Relaxed structures: P6/mmm TiB2(10-12) on Ccce AuSn4(110)

5 cells of TiB2(10-12) on 2 of AuSn4(110), with [4-2-2-3] along [1-10]; the film is strained by −1.5% and −4.2% in the plane and +0.6% along its normal. The learned potential PET-MAD placed the film on the substrate, for up to three pairs of terminations. DFT then relaxed up to 6 Å on each side of the interface, with the rest of the substrate held and the rest of the film rigid, and the same atoms of each slab alone.

The interface (10 Au, 80 B, 40 Sn and 40 Ti atoms), relaxed in r2SCAN+rVV10:
170
Lattice="0 6.7451 0 -13.0314 0 0 0 0 38.4" pbc="T T F"
Sn -11.184 4.905 6.714
Sn -4.669 4.905 6.714
Sn -11.308 1.408 7.283
Sn -4.792 1.408 7.283
Sn -8.398 1.388 8.208
Sn -1.883 1.388 8.208
Sn -8.723 4.395 8.424
Sn -2.207 4.395 8.424
Au -13.014 6.116 8.504
Au -6.498 6.116 8.504
Sn -11.845 3.675 9.446
Sn -5.329 3.675 9.446
Sn -10.768 0.385 10.115
Sn -4.252 0.385 10.115
Sn -7.672 6.606 11.007
Sn -1.156 6.606 11.007
Au -9.771 4.67 11.159
Au -3.255 4.67 11.159
Sn -7.608 2.844 11.269
Sn -1.093 2.844 11.269
Sn -10.854 2.329 12.365
Sn -4.339 2.329 12.365
Sn -11.951 5.58 12.873
Sn -5.435 5.58 12.873
Sn -8.693 5.033 13.861
Sn -2.177 5.033 13.861
Au -6.516 3.163 14.048
Au 0 3.163 14.048
Sn -8.693 1.294 14.234
Sn -2.177 1.294 14.234
Sn -12.006 0.788 15.271
Sn -4.434 4.167 15.746
Sn -10.998 4.29 15.976
Sn -5.491 0.259 16.204
Au -9.851 1.865 16.621
Sn -1.075 3.714 16.632
Sn -7.211 2.848 16.738
Au -3.251 1.812 16.783
Sn -8.591 6.046 16.963
Sn -1.195 6.653 17.036
Au -8.046 1.099 19.122
Sn -2.975 4.99 19.13
Sn -5.683 6.319 19.081
Sn -10.644 2.18 19.16
Sn -3.978 2.228 19.601
Sn -0.485 3.173 19.555
Au -1.641 0.706 19.677
Sn -6.665 3.621 19.687
Sn -12.014 6.455 19.774
Sn -9.21 5.189 19.855
Ti -6.308 1.336 21.377
Ti -8.895 2.704 21.393
Ti -11.499 4.049 21.359
Ti -1.102 5.371 21.399
Ti -3.746 6.712 21.391
B -2.134 3.343 21.848
B -9.935 0.665 21.85
B -12.527 1.991 21.864
B -4.748 4.688 21.868
B -7.36 6.05 21.86
B -8.313 0.634 22.203
B -10.907 1.98 22.196
B -0.493 3.311 22.195
B -3.115 4.663 22.165
B -5.727 6.005 22.171
Ti -1.461 1.316 22.713
Ti -4.068 2.669 22.747
Ti -6.667 4.02 22.768
Ti -9.272 5.386 22.782
Ti -11.876 6.728 22.776
B -2.462 5.994 23.14
B -5.074 0.595 23.153
B -7.666 1.953 23.16
B -10.268 3.304 23.158
B -12.877 4.645 23.152
B -3.439 0.583 23.602
B -6.042 1.934 23.616
B -8.645 3.29 23.622
B -11.253 4.637 23.613
B -0.832 5.982 23.605
Ti -9.639 1.249 24.12
Ti -12.244 2.595 24.117
Ti -1.821 3.94 24.11
Ti -4.427 5.287 24.119
Ti -7.036 6.639 24.122
B -0.212 0.543 24.559
B -2.815 1.888 24.554
B -5.419 3.237 24.567
B -8.025 4.589 24.576
B -10.635 5.939 24.573
B -11.616 0.524 25.03
B -1.19 1.871 25.018
B -3.793 3.218 25.023
B -6.399 4.569 25.032
B -9.007 5.92 25.036
Ti -4.785 1.169 25.475
Ti -7.392 2.519 25.48
Ti -9.999 3.871 25.483
Ti -12.607 5.219 25.477
Ti -2.182 6.568 25.476
B -8.383 0.475 25.956
B -10.991 1.824 25.954
B -0.567 3.171 25.95
B -3.171 4.519 25.951
B -5.777 5.869 25.956
B -6.757 0.453 26.408
B -9.365 1.803 26.408
B -11.972 3.152 26.405
B -1.546 4.5 26.404
B -4.151 5.849 26.406
Ti -12.962 1.105 26.88
Ti -2.537 2.454 26.88
Ti -5.144 3.803 26.88
Ti -7.75 5.151 26.88
Ti -10.356 6.501 26.88
B -3.528 0.407 27.331
B -6.134 1.756 27.331
B -8.74 3.105 27.331
B -11.347 4.454 27.331
B -0.922 5.803 27.331
B -1.904 0.385 27.793
B -4.511 1.734 27.793
B -7.117 3.083 27.793
B -9.723 4.432 27.793
B -12.329 5.781 27.793
Ti -8.105 1.041 28.256
Ti -10.711 2.39 28.256
Ti -0.286 3.739 28.256
Ti -2.893 5.088 28.256
Ti -5.499 6.437 28.256
B -11.702 0.344 28.715
B -1.277 1.693 28.715
B -3.884 3.042 28.715
B -6.49 4.391 28.715
B -9.096 5.74 28.715
B -10.072 0.334 29.168
B -12.678 1.683 29.168
B -2.253 3.032 29.168
B -4.86 4.381 29.168
B -7.466 5.73 29.168
Ti -3.26 0.956 29.61
Ti -5.867 2.305 29.61
Ti -8.473 3.654 29.61
Ti -11.079 5.003 29.61
Ti -0.654 6.352 29.61
B -6.841 0.291 30.136
B -9.447 1.64 30.136
B -12.053 2.989 30.136
B -1.628 4.338 30.136
B -4.234 5.687 30.136
B -5.218 0.264 30.6
B -7.824 1.613 30.6
B -10.431 2.962 30.6
B -0.005 4.311 30.6
B -2.612 5.66 30.6
Ti -11.43 0.873 31.013
Ti -1.004 2.222 31.013
Ti -3.611 3.571 31.013
Ti -6.217 4.92 31.013
Ti -8.823 6.269 31.013
B -1.98 0.26 31.467
B -4.586 1.609 31.467
B -7.192 2.958 31.467
B -9.799 4.307 31.467
B -12.405 5.656 31.467
B -0.329 0.284 31.754
B -2.935 1.633 31.754
B -5.541 2.982 31.754
B -8.148 4.331 31.754
B -10.754 5.68 31.754

The strained slab of P6/mmm TiB2(10-12) alone (80 B and 40 Ti atoms), relaxed in r2SCAN+rVV10:
120
Lattice="0 6.7451 0 -13.0314 0 0 0 0 24" pbc="T T F"
Ti -3.698 0.04 6.846
Ti -6.304 1.389 6.846
Ti -8.91 2.738 6.846
Ti -11.516 4.087 6.846
Ti -1.091 5.436 6.846
B -9.939 0.661 7.243
B -12.546 2.01 7.243
B -2.12 3.359 7.243
B -4.727 4.708 7.243
B -7.333 6.057 7.242
B -8.312 0.63 7.529
B -10.919 1.979 7.529
B -0.494 3.328 7.529
B -3.1 4.677 7.529
B -5.707 6.026 7.529
Ti -1.46 1.329 8.151
Ti -4.066 2.678 8.151
Ti -6.673 4.027 8.151
Ti -9.279 5.376 8.151
Ti -11.885 6.725 8.151
B -5.069 0.606 8.56
B -7.675 1.954 8.56
B -10.281 3.303 8.56
B -12.888 4.653 8.56
B -2.463 6.001 8.56
B -3.438 0.597 9.03
B -6.045 1.946 9.03
B -8.651 3.295 9.03
B -11.257 4.644 9.03
B -0.832 5.993 9.03
Ti -9.641 1.25 9.52
Ti -12.247 2.599 9.52
Ti -1.822 3.948 9.52
Ti -4.428 5.297 9.52
Ti -7.035 6.646 9.52
B -0.208 0.553 9.974
B -2.815 1.902 9.974
B -5.421 3.251 9.974
B -8.027 4.6 9.974
B -10.634 5.949 9.974
B -11.614 0.532 10.434
B -1.189 1.881 10.434
B -3.795 3.23 10.434
B -6.402 4.579 10.434
B -9.008 5.928 10.434
Ti -4.788 1.179 10.884
Ti -7.395 2.528 10.884
Ti -10.001 3.877 10.884
Ti -12.607 5.226 10.884
Ti -2.182 6.575 10.884
B -8.386 0.481 11.361
B -10.992 1.83 11.361
B -0.567 3.179 11.361
B -3.173 4.528 11.361
B -5.779 5.877 11.361
B -6.76 0.46 11.813
B -9.366 1.809 11.813
B -11.972 3.158 11.813
B -1.547 4.507 11.813
B -4.153 5.856 11.813
Ti -12.964 1.112 12.287
Ti -2.539 2.461 12.287
Ti -5.145 3.81 12.287
Ti -7.751 5.159 12.287
Ti -10.357 6.508 12.287
B -3.529 0.414 12.738
B -6.136 1.763 12.738
B -8.742 3.112 12.738
B -11.348 4.461 12.738
B -0.923 5.81 12.738
B -1.906 0.392 13.2
B -4.512 1.741 13.2
B -7.118 3.09 13.2
B -9.725 4.439 13.2
B -12.331 5.788 13.2
Ti -8.107 1.048 13.664
Ti -10.713 2.397 13.664
Ti -0.288 3.746 13.664
Ti -2.894 5.095 13.664
Ti -5.5 6.444 13.664
B -11.704 0.351 14.122
B -1.279 1.7 14.122
B -3.885 3.049 14.122
B -6.491 4.398 14.122
B -9.098 5.747 14.122
B -10.074 0.341 14.576
B -12.68 1.69 14.576
B -2.255 3.039 14.576
B -4.861 4.388 14.576
B -7.467 5.737 14.576
Ti -3.262 0.963 15.017
Ti -5.868 2.312 15.017
Ti -8.474 3.661 15.017
Ti -11.081 5.01 15.017
Ti -0.655 6.359 15.017
B -6.842 0.298 15.543
B -9.448 1.647 15.543
B -12.055 2.996 15.543
B -1.63 4.345 15.543
B -4.236 5.694 15.543
B -5.22 0.271 16.008
B -7.826 1.62 16.008
B -10.432 2.969 16.008
B -0.007 4.318 16.008
B -2.613 5.667 16.008
Ti -11.431 0.881 16.42
Ti -1.006 2.23 16.42
Ti -3.612 3.579 16.42
Ti -6.219 4.928 16.42
Ti -8.825 6.277 16.42
B -1.981 0.268 16.875
B -4.588 1.617 16.875
B -7.194 2.966 16.875
B -9.8 4.315 16.875
B -12.406 5.664 16.875
B -0.33 0.291 17.161
B -2.936 1.64 17.161
B -5.543 2.989 17.161
B -8.149 4.338 17.161
B -10.755 5.687 17.161

The interface (10 Au, 80 B, 40 Sn and 40 Ti atoms), relaxed in r2SCAN+rVV10:
170
Lattice="0 6.7451 0 -13.0314 0 0 0 0 38.4" pbc="T T F"
Sn -12.115 0.757 6.56
Sn -5.6 0.757 6.56
Sn -7.849 2.618 7.594
Sn -1.333 2.618 7.594
Sn -7.637 5.728 8.02
Sn -1.121 5.728 8.02
Au -9.834 0.753 8.155
Au -3.319 0.753 8.155
Sn -11.199 5.141 8.858
Sn -4.683 5.141 8.858
Sn -12.044 1.933 9.461
Sn -5.529 1.933 9.461
Sn -8.546 1.45 10.529
Sn -2.03 1.45 10.529
Sn -8.787 4.429 10.816
Sn -2.272 4.429 10.816
Au -6.534 6.219 10.761
Au -0.019 6.219 10.761
Sn -11.929 3.873 11.853
Sn -5.413 3.873 11.853
Sn -10.854 0.416 12.372
Sn -4.339 0.416 12.372
Sn -7.597 6.615 13.36
Sn -1.081 6.615 13.36
Au -9.774 4.745 13.546
Au -3.258 4.745 13.546
Sn -7.597 2.876 13.733
Sn -1.081 2.876 13.733
Sn -10.854 2.329 14.721
Sn -4.339 2.329 14.721
Sn -5.378 5.571 15.209
Sn -11.971 5.505 15.253
Sn -8.68 5.243 16.238
Au -6.539 3.353 16.331
Au -0.125 3.247 16.364
Sn -2.287 5.166 16.376
Sn -8.685 1.483 16.633
Sn -2.299 1.458 16.714
Sn -12.053 0.847 17.315
Sn -5.639 0.86 17.289
Sn -6.188 3.999 18.998
Au -10.019 1.199 19.055
Sn -0.124 3.585 19.126
Sn -8.82 5.472 19.16
Sn -2.655 5.11 19.424
Sn -3.621 2.05 19.534
Sn -0.836 0.509 19.723
Au -5.112 6.495 19.785
Sn -7.273 1.617 20.18
Sn -10.559 3.589 20.202
Ti -12.152 1.686 21.521
Ti -1.766 3.025 21.476
Ti -4.416 4.364 21.502
Ti -9.545 0.381 21.57
Ti -7.005 5.714 21.553
B -0.146 6.416 21.924
B -2.778 1.011 21.969
B -5.412 2.37 22.015
B -7.992 3.707 22.027
B -10.552 5.102 22.02
B -3.773 2.328 22.337
B -11.555 6.389 22.32
B -1.152 0.989 22.359
B -6.372 3.689 22.377
B -8.944 5.043 22.391
Ti -4.723 0.331 22.862
Ti -12.521 4.389 22.875
Ti -2.109 5.731 22.856
Ti -7.325 1.689 22.973
Ti -9.917 3.04 22.956
B -10.921 0.968 23.31
B -0.496 2.326 23.272
B -3.113 3.664 23.27
B -5.718 5.015 23.308
B -8.315 6.364 23.342
B -1.482 3.655 23.726
B -4.087 5.001 23.736
B -9.3 0.955 23.792
B -11.907 2.301 23.757
B -6.687 6.35 23.777
Ti -12.901 0.26 24.227
Ti -2.471 1.614 24.24
Ti -5.076 2.959 24.264
Ti -7.678 4.304 24.285
Ti -10.29 5.653 24.265
B -6.06 0.903 24.725
B -8.677 2.253 24.747
B -11.289 3.604 24.716
B -0.86 4.956 24.684
B -3.461 6.305 24.686
B -4.437 0.886 25.166
B -7.045 2.235 25.195
B -9.661 3.587 25.19
B -12.268 4.937 25.162
B -1.838 6.284 25.157
Ti -8.038 0.185 25.638
Ti -10.655 1.536 25.629
Ti -0.227 2.888 25.614
Ti -2.828 4.237 25.612
Ti -5.429 5.584 25.627
B -1.214 0.84 26.085
B -3.816 2.188 26.093
B -6.421 3.539 26.108
B -9.034 4.888 26.108
B -11.644 6.236 26.093
B -12.622 0.82 26.548
B -2.192 2.169 26.545
B -4.795 3.517 26.553
B -7.405 4.866 26.559
B -10.016 6.216 26.555
Ti -3.185 0.122 27.025
Ti -5.791 1.471 27.025
Ti -8.398 2.821 27.025
Ti -11.004 4.17 27.025
Ti -0.579 5.518 27.025
B -9.388 0.774 27.476
B -11.995 2.123 27.476
B -1.569 3.472 27.476
B -4.176 4.821 27.476
B -6.782 6.17 27.476
B -7.765 0.752 27.938
B -10.371 2.101 27.938
B -12.977 3.45 27.938
B -2.552 4.799 27.938
B -5.158 6.148 27.938
Ti -11.359 0.059 28.401
Ti -0.934 1.408 28.401
Ti -3.54 2.757 28.401
Ti -6.147 4.106 28.401
Ti -8.753 5.455 28.401
B -4.531 0.711 28.86
B -7.138 2.06 28.86
B -9.744 3.409 28.86
B -12.35 4.758 28.86
B -1.925 6.107 28.86
B -2.901 0.701 29.314
B -5.507 2.05 29.314
B -8.114 3.399 29.314
B -10.72 4.748 29.314
B -0.295 6.097 29.314
Ti -9.121 1.323 29.755
Ti -11.727 2.672 29.755
Ti -1.302 4.021 29.755
Ti -3.908 5.37 29.755
Ti -6.514 6.719 29.755
B -12.701 0.658 30.281
B -2.276 2.007 30.281
B -4.882 3.356 30.281
B -7.488 4.705 30.281
B -10.095 6.054 30.281
B -11.078 0.631 30.746
B -0.653 1.98 30.746
B -3.26 3.329 30.746
B -5.866 4.678 30.746
B -8.472 6.027 30.746
Ti -4.259 1.24 31.158
Ti -6.865 2.589 31.158
Ti -9.471 3.938 31.158
Ti -12.077 5.287 31.158
Ti -1.652 6.636 31.158
B -7.84 0.627 31.613
B -10.447 1.976 31.613
B -0.021 3.325 31.613
B -2.628 4.674 31.613
B -5.234 6.023 31.613
B -6.189 0.651 31.899
B -8.795 2 31.899
B -11.402 3.349 31.899
B -0.977 4.698 31.899
B -3.583 6.047 31.899

The interface (10 Au, 80 B, 40 Sn and 40 Ti atoms), relaxed in r2SCAN+rVV10:
170
Lattice="0 6.7451 0 -13.0314 0 0 0 0 38.4" pbc="T T F"
Sn -11.503 2.936 6.785
Sn -4.987 2.936 6.785
Sn -7.93 2.97 7.611
Sn -1.414 2.97 7.611
Sn -7.688 5.984 7.83
Sn -1.173 5.984 7.83
Au -9.838 1.016 7.99
Au -3.322 1.016 7.99
Sn -11.096 5.393 8.539
Sn -4.58 5.393 8.539
Sn -12.081 1.97 9.548
Sn -5.566 1.97 9.548
Sn -8.571 1.516 10.472
Sn -2.055 1.516 10.472
Sn -8.824 4.496 10.476
Sn -2.308 4.496 10.476
Au -6.538 6.22 10.516
Au -0.022 6.22 10.516
Sn -11.956 3.949 11.73
Sn -5.44 3.949 11.73
Sn -10.854 0.416 12.198
Sn -4.339 0.416 12.198
Sn -7.597 6.615 13.186
Sn -1.081 6.615 13.186
Au -9.774 4.745 13.372
Au -3.258 4.745 13.372
Sn -7.597 2.876 13.559
Sn -1.081 2.876 13.559
Sn -10.854 2.329 14.547
Sn -4.339 2.329 14.547
Sn -11.906 5.606 15.104
Sn -5.452 5.601 15.087
Sn -8.771 5.181 16.072
Au -13.011 3.286 16.157
Au -6.569 3.284 16.215
Sn -2.143 5.055 16.195
Sn -2.087 1.375 16.306
Sn -8.72 1.419 16.521
Sn -5.653 0.8 17.347
Sn -11.962 0.895 17.29
Sn -4.201 3.55 17.788
Sn -12.04 3.615 18.799
Sn -7.728 4.063 18.84
Sn -1.12 6.223 18.8
Au -3.396 1.085 18.921
Au -9.723 2.062 19.206
Sn -7.552 0.21 19.531
Sn -10.796 6.33 19.825
Sn -4.974 5.25 19.948
Sn -1.742 3.135 19.963
Ti -5.202 1.074 21.281
Ti -7.802 2.415 21.298
Ti -10.424 3.758 21.276
Ti -0.014 5.103 21.283
Ti -2.615 6.437 21.303
B -12.026 0.37 21.744
B -6.79 4.411 21.728
B -1.614 1.696 21.811
B -4.197 3.081 21.774
B -9.411 5.773 21.755
B -0.617 0.405 22.098
B -3.237 1.755 22.14
B -5.82 3.095 22.103
B -8.421 4.468 22.079
B -11.046 5.789 22.209
Ti -10.08 1.061 22.648
Ti -12.695 2.403 22.668
Ti -2.267 3.758 22.719
Ti -4.865 5.102 22.724
Ti -7.468 6.461 22.665
B -9.074 3.129 23.044
B -3.874 0.429 23.081
B -6.468 1.777 23.068
B -11.697 4.454 23.072
B -1.264 5.823 23.073
B -5.498 0.443 23.532
B -8.1 1.793 23.515
B -10.705 3.134 23.513
B -0.287 4.489 23.535
B -2.889 5.84 23.54
Ti -1.9 1.139 24.029
Ti -4.51 2.489 24.04
Ti -7.11 3.838 24.02
Ti -9.714 5.18 24.014
Ti -12.32 6.529 24.017
B -8.724 0.491 24.472
B -11.327 1.836 24.472
B -0.902 3.188 24.491
B -3.512 4.54 24.506
B -6.123 5.888 24.49
B -10.348 0.508 24.938
B -12.953 1.856 24.941
B -7.747 5.906 24.942
B -2.53 3.206 24.956
B -5.141 4.558 24.958
Ti -6.754 1.21 25.392
Ti -9.356 2.557 25.386
Ti -11.961 3.903 25.393
Ti -1.537 5.256 25.399
Ti -4.147 6.607 25.401
B -0.546 0.555 25.867
B -3.155 1.903 25.876
B -5.764 3.254 25.873
B -8.369 4.602 25.864
B -10.973 5.951 25.863
B -2.173 0.576 26.326
B -4.783 1.926 26.327
B -7.389 3.275 26.322
B -9.994 4.622 26.32
B -12.598 5.971 26.322
Ti -11.608 1.273 26.797
Ti -1.183 2.622 26.797
Ti -3.789 3.971 26.797
Ti -6.396 5.32 26.797
Ti -9.002 6.669 26.797
B -5.405 0.622 27.247
B -8.011 1.971 27.247
B -10.618 3.32 27.247
B -0.193 4.669 27.247
B -2.799 6.018 27.247
B -7.029 0.644 27.709
B -9.635 1.993 27.709
B -12.241 3.342 27.709
B -1.816 4.691 27.709
B -4.422 6.04 27.709
Ti -3.434 1.337 28.173
Ti -6.041 2.686 28.173
Ti -8.647 4.035 28.173
Ti -11.253 5.384 28.173
Ti -0.828 6.733 28.173
B -10.262 0.684 28.631
B -12.868 2.034 28.631
B -2.443 3.383 28.631
B -5.049 4.732 28.631
B -7.656 6.081 28.631
B -11.892 0.695 29.085
B -1.467 2.044 29.085
B -4.074 3.393 29.085
B -6.68 4.742 29.085
B -9.286 6.091 29.085
Ti -5.673 0.073 29.526
Ti -8.279 1.422 29.526
Ti -10.885 2.771 29.526
Ti -0.46 4.12 29.526
Ti -3.066 5.469 29.526
B -2.092 0.738 30.052
B -4.699 2.087 30.052
B -7.305 3.436 30.052
B -9.911 4.785 30.052
B -12.518 6.134 30.052
B -3.715 0.765 30.517
B -6.321 2.114 30.517
B -8.928 3.463 30.517
B -11.534 4.812 30.517
B -1.109 6.161 30.517
Ti -10.535 0.155 30.929
Ti -0.11 1.504 30.929
Ti -2.716 2.853 30.929
Ti -5.322 4.202 30.929
Ti -7.929 5.551 30.929
B -6.953 0.768 31.384
B -9.559 2.117 31.384
B -12.166 3.466 31.384
B -1.74 4.815 31.384
B -4.347 6.164 31.384
B -8.604 0.745 31.671
B -11.211 2.094 31.671
B -0.785 3.443 31.671
B -3.392 4.792 31.671
B -5.998 6.141 31.671
